Relaxed point defects in ScInSe2 (R-3m)

Each is one defect in a periodic cell, named by the atoms that it adds and removes. Nearby atoms may have rearranged, and its site needn't be the most stable one. Unless it was free, the lattice is the bulk crystal's, which may come from another functional.

Sr in place of one Sc atom (In23Sc22Se46Sr, charge -1), relaxed in r2SCAN+rVV10:
92
Lattice="9.7407 10.1229 0 11.6889 -2.2495 7.6089 11.6889 -4.4991 -7.6089" pbc="T T T"
Se 15.621 0.048 -6.073
Se 17.543 3.38 -6.097
Se 9.533 -3.274 -5.978
Se 21.422 3.136 -5.998
Se 13.819 -3.262 -5.949
In 19.499 4.501 -3.881
In 11.679 -2.262 -3.838
In 7.703 -2.217 -3.823
In 15.661 -2.187 -3.806
In 19.509 -2.224 -3.785
In 21.438 1.038 -3.825
In 9.719 1.11 -3.795
In 13.649 1.116 -3.804
In 17.564 1.12 -3.797
In 15.61 4.518 -3.822
In 23.358 4.498 -3.844
Se 15.573 -4.479 -1.564
Se 11.685 2.227 -1.569
Se 15.608 2.229 -1.556
Se 27.222 2.249 -1.564
Se 9.741 5.61 -1.564
Se 13.673 5.596 -1.552
Se 19.485 -4.477 -1.545
Se 5.876 -1.117 -1.469
Se 9.735 -1.138 -1.536
Se 13.648 -1.123 -1.543
Se 17.557 -1.095 -1.491
Se 21.41 -1.09 -1.461
Se 25.327 -1.087 -1.51
Se 7.786 2.231 -1.542
Se 23.346 2.242 -1.546
Se 19.497 2.254 -1.534
Se 17.545 5.635 -1.538
Se 21.425 5.623 -1.532
Sc 13.625 -3.369 -0.008
Sc 17.516 -3.359 -0.013
Sc 21.402 -3.325 0.024
Sc 25.35 -3.322 0.026
Sc 3.948 0.003 0.037
Sc 7.819 -0.005 0.027
Sc 11.689 -0.015 -0.007
Sc 15.579 -0.002 0.011
Sc 19.474 0.029 0.042
Sc 23.373 0.025 0.027
Sc 27.264 0.013 -0.004
Sc 13.644 3.347 -0.043
Sc 5.853 3.362 0.002
Sc 9.745 3.351 -0.029
Sc 17.538 3.378 -0.013
Sc 21.428 3.391 0.004
Sc 25.298 3.381 -0.029
Sc 29.169 3.372 -0.039
Sc 7.768 6.699 -0.029
Sc 11.715 6.701 -0.026
Sc 15.602 6.735 0.012
Sc 19.493 6.745 0.006
Se 15.573 -2.259 1.536
Se 11.692 -2.247 1.53
Se 9.771 1.134 1.543
Se 13.62 1.122 1.532
Se 25.331 1.145 1.54
Se 7.79 4.464 1.508
Se 11.707 4.465 1.459
Se 15.56 4.471 1.49
Se 19.469 4.499 1.541
Se 23.382 4.514 1.534
Se 27.241 4.492 1.467
Se 13.633 7.853 1.543
Se 19.444 -2.22 1.551
Se 23.377 -2.234 1.562
Se 5.895 1.126 1.562
Se 17.509 1.146 1.555
Se 21.433 1.149 1.567
Se 17.544 7.854 1.561
In 5.844 -1.124 3.804
In 9.759 -1.122 3.84
In 17.508 -1.142 3.82
In 11.68 2.338 3.823
In 15.553 2.256 3.796
In 19.469 2.259 3.802
In 23.399 2.266 3.793
In 13.608 5.6 3.783
In 17.457 5.563 3.805
In 21.439 5.638 3.836
In 25.414 5.593 3.822
In 13.618 -1.126 3.878
Se 19.299 6.638 5.947
Se 11.695 0.239 5.996
Se 23.584 6.65 5.976
Se 15.574 -0.005 6.095
Se 17.497 3.328 6.071
Sr 11.689 -2.249 7.608
